Relaxed structures: P4/nmm SrTiN2(001) on Fm-3m SrO(100)

4 cells of SrTiN2(001) on 5 of SrO(100), with [010] along [01-3]; the film is strained by +5.0% and +5.0% in the plane and −3.1% along its normal. The learned potential PET-MAD placed the film on the substrate, for up to three pairs of terminations. DFT then relaxed up to 6 Å on each side of the interface, with the rest of the substrate held and the rest of the film rigid, and the same atoms of each slab alone.

The interface (48 N, 35 O, 59 Sr and 24 Ti atoms), relaxed in r2SCAN+rVV10:
166
Lattice="3.6408 7.2816 0 -7.2816 3.6408 0 0 0 51.2" pbc="T T F"
Sr 0 0 6.616
Sr -3.641 3.641 6.616
Sr 0 3.641 6.616
Sr -3.641 7.282 6.616
Sr 0 7.282 6.616
O -1.821 1.816 6.687
O -5.462 5.457 6.687
O -1.822 5.457 6.687
O 1.819 5.457 6.687
O -1.822 9.098 6.687
O -0.001 0.001 9.168
Sr -1.82 1.822 9.166
O -3.642 3.642 9.168
O -0.001 3.642 9.168
Sr -5.461 5.463 9.166
Sr -1.82 5.463 9.166
Sr 1.821 5.463 9.166
O -3.642 7.283 9.168
O -0.001 7.283 9.168
Sr -1.82 9.104 9.166
Sr 0 0 11.748
O -1.82 1.82 11.748
Sr -3.641 3.641 11.748
Sr 0 3.641 11.748
O -5.461 5.461 11.748
O -1.82 5.461 11.748
O 1.82 5.461 11.748
Sr -3.641 7.282 11.748
Sr 0 7.282 11.748
O -1.82 9.102 11.748
O 0 0 14.322
Sr -1.82 1.82 14.322
O -3.641 3.641 14.322
O 0 3.641 14.322
Sr -5.461 5.461 14.322
Sr -1.82 5.461 14.322
Sr 1.82 5.461 14.322
O -3.641 7.282 14.322
O 0 7.282 14.322
Sr -1.82 9.102 14.322
Sr 0 0 16.897
O -1.82 1.82 16.897
Sr -3.641 3.641 16.897
Sr 0 3.641 16.897
O -5.461 5.461 16.897
O -1.82 5.461 16.897
O 1.82 5.461 16.897
Sr -3.641 7.282 16.897
Sr 0 7.282 16.897
O -1.82 9.102 16.897
Sr -1.777 9.102 19.402
Sr -1.851 1.856 19.484
O -0.018 3.623 19.459
O -3.634 3.714 19.467
Sr 1.804 5.394 19.471
Sr -5.488 5.475 19.497
Sr -1.788 5.469 19.489
O -3.617 7.253 19.508
O 0.054 7.261 19.495
O 3.586 7.273 19.46
O -1.774 9.194 21.749
Sr 3.554 7.133 21.869
Sr -3.762 3.793 22.025
O 1.905 5.252 22.042
O -1.979 1.925 22.081
Sr -0.059 3.569 22.12
O -5.73 5.291 22.079
O -1.714 5.563 22.101
Sr 0.101 7.324 22.078
Sr -3.403 7.365 22.053
Sr -6.283 4.61 24.637
Sr 2.197 4.674 24.645
Sr -2.652 2.241 24.677
Sr -1.474 5.901 24.7
N -2.417 8.467 24.74
N -0.239 3.325 24.765
N -3.824 4.842 24.776
N 1.27 6.987 24.769
Ti -2.242 8.66 26.501
Ti -0.281 3.285 26.577
Ti -3.916 4.985 26.572
Ti 1.41 6.947 26.566
N -1.279 1.429 27.139
N -5.812 5.937 27.133
N -4.911 3.237 27.192
N -2.143 4.134 27.198
N 0.575 5.053 27.183
N -3.067 6.839 27.236
N -0.362 7.786 27.231
N -4.015 9.58 27.169
Ti -3.104 2.31 27.814
Ti -6.725 4.116 27.797
Ti -1.262 5.969 27.825
Ti -4.884 7.764 27.806
N -3.085 2.304 29.61
N -6.726 4.124 29.61
N -1.264 5.945 29.61
N -4.905 7.765 29.61
Sr -0.357 3.218 29.659
Sr -3.998 5.039 29.659
Sr 1.464 6.859 29.659
Sr -2.177 8.679 29.659
Sr -3.088 2.309 32.146
Sr -6.729 4.129 32.146
Sr -1.268 5.95 32.146
Sr -4.909 7.77 32.146
N -0.354 3.214 32.197
N -3.995 5.034 32.197
N 1.466 6.855 32.197
N -2.175 8.675 32.197
Ti -0.356 3.215 34.003
Ti -3.997 5.035 34.003
Ti 1.465 6.856 34.003
Ti -2.176 8.676 34.003
N -1.264 1.395 34.633
N -4.904 3.215 34.633
N -2.174 4.125 34.633
N 0.557 5.036 34.633
N -5.815 5.946 34.633
N -3.084 6.856 34.633
N -0.354 7.766 34.633
N -3.995 9.586 34.633
Ti -3.086 2.306 35.261
Ti -6.727 4.126 35.261
Ti -1.266 5.946 35.261
Ti -4.907 7.767 35.261
N -3.085 2.304 37.066
Sr -0.357 3.218 37.115
N -6.726 4.124 37.066
Sr -3.998 5.039 37.115
N -1.264 5.945 37.066
Sr 1.464 6.859 37.115
N -4.905 7.765 37.066
Sr -2.177 8.679 37.115
Sr -3.088 2.309 39.602
Sr -6.729 4.129 39.602
Sr -1.268 5.95 39.602
Sr -4.909 7.77 39.602
N -0.354 3.214 39.653
N -3.995 5.034 39.653
N 1.466 6.855 39.653
N -2.175 8.675 39.653
Ti -0.355 3.216 41.458
Ti -3.996 5.037 41.458
Ti 1.466 6.857 41.458
Ti -2.175 8.677 41.458
N -1.266 1.396 42.087
N -4.906 3.217 42.087
N -2.176 4.128 42.085
N 0.555 5.037 42.087
N -5.817 5.948 42.085
N -3.086 6.857 42.087
N -0.356 7.769 42.085
N -3.997 9.589 42.085
Ti -3.085 2.308 42.711
Ti -6.726 4.128 42.711
Ti -1.264 5.949 42.711
Ti -4.905 7.769 42.711
N -3.083 2.3 44.506
N -6.724 4.12 44.506
N -1.263 5.941 44.506
N -4.904 7.761 44.506
Sr -0.354 3.23 44.578
Sr -3.994 5.051 44.578
Sr 1.467 6.871 44.578
Sr -2.174 8.692 44.578

The strained slab of P4/nmm SrTiN2(001) alone (48 N, 24 Sr and 24 Ti atoms), relaxed in r2SCAN+rVV10:
96
Lattice="3.6408 7.2816 0 -7.2816 3.6408 0 0 0 33.6" pbc="T T F"
Sr -3.088 2.319 6.875
N -0.361 3.214 6.927
Sr -6.731 4.137 6.877
N -4.003 5.036 6.927
Sr -1.269 5.962 6.874
N 1.458 6.855 6.927
Sr -4.912 7.778 6.874
N -2.182 8.675 6.927
Ti -0.361 3.215 8.712
Ti -4.002 5.036 8.712
Ti 1.459 6.856 8.712
Ti -2.182 8.676 8.712
N -1.271 1.393 9.345
N -4.912 3.213 9.346
N -2.183 4.122 9.346
N 0.549 5.034 9.346
N -5.823 5.943 9.346
N -3.092 6.854 9.346
N -0.362 7.763 9.346
N -4.003 9.584 9.346
Ti -3.093 2.302 9.984
Ti -6.733 4.122 9.984
Ti -1.272 5.943 9.984
Ti -4.913 7.763 9.984
N -3.092 2.298 11.781
Sr -0.364 3.213 11.83
N -6.733 4.119 11.781
Sr -4.005 5.033 11.83
N -1.271 5.939 11.781
Sr 1.457 6.853 11.83
N -4.912 7.759 11.781
Sr -2.184 8.674 11.83
Sr -3.095 2.303 14.317
Sr -6.736 4.124 14.317
Sr -1.275 5.944 14.317
Sr -4.916 7.764 14.317
N -0.361 3.208 14.368
N -4.002 5.029 14.368
N 1.459 6.849 14.368
N -2.181 8.67 14.368
Ti -0.363 3.209 16.174
Ti -4.003 5.029 16.174
Ti 1.458 6.85 16.174
Ti -2.183 8.67 16.174
N -1.271 1.389 16.804
N -4.911 3.21 16.804
N -2.181 4.12 16.804
N 0.55 5.03 16.804
N -5.822 5.94 16.804
N -3.091 6.85 16.804
N -0.361 7.76 16.804
N -4.002 9.581 16.804
Ti -3.093 2.3 17.432
Ti -6.734 4.12 17.432
Ti -1.273 5.941 17.432
Ti -4.913 7.761 17.432
N -3.092 2.298 19.237
N -6.733 4.119 19.237
N -1.271 5.939 19.237
N -4.912 7.759 19.237
Sr -0.364 3.213 19.287
Sr -4.005 5.033 19.287
Sr 1.457 6.853 19.287
Sr -2.184 8.674 19.287
Sr -3.095 2.303 21.773
N -0.361 3.208 21.824
Sr -6.736 4.124 21.773
N -4.002 5.029 21.824
Sr -1.275 5.944 21.773
N 1.459 6.849 21.824
Sr -4.916 7.764 21.773
N -2.181 8.67 21.824
Ti -0.362 3.211 23.629
Ti -4.003 5.031 23.629
Ti 1.459 6.851 23.629
Ti -2.182 8.672 23.629
N -1.272 1.391 24.258
N -4.913 3.211 24.258
N -2.183 4.122 24.256
N 0.548 5.031 24.258
N -5.824 5.943 24.256
N -3.093 6.852 24.258
N -0.363 7.763 24.256
N -4.004 9.584 24.256
Ti -3.092 2.302 24.882
Ti -6.732 4.122 24.882
Ti -1.271 5.943 24.882
Ti -4.912 7.763 24.882
N -3.09 2.294 26.677
Sr -0.36 3.225 26.749
N -6.731 4.114 26.677
Sr -4.001 5.045 26.749
N -1.27 5.935 26.677
Sr 1.46 6.866 26.749
N -4.91 7.755 26.677
Sr -2.181 8.686 26.749
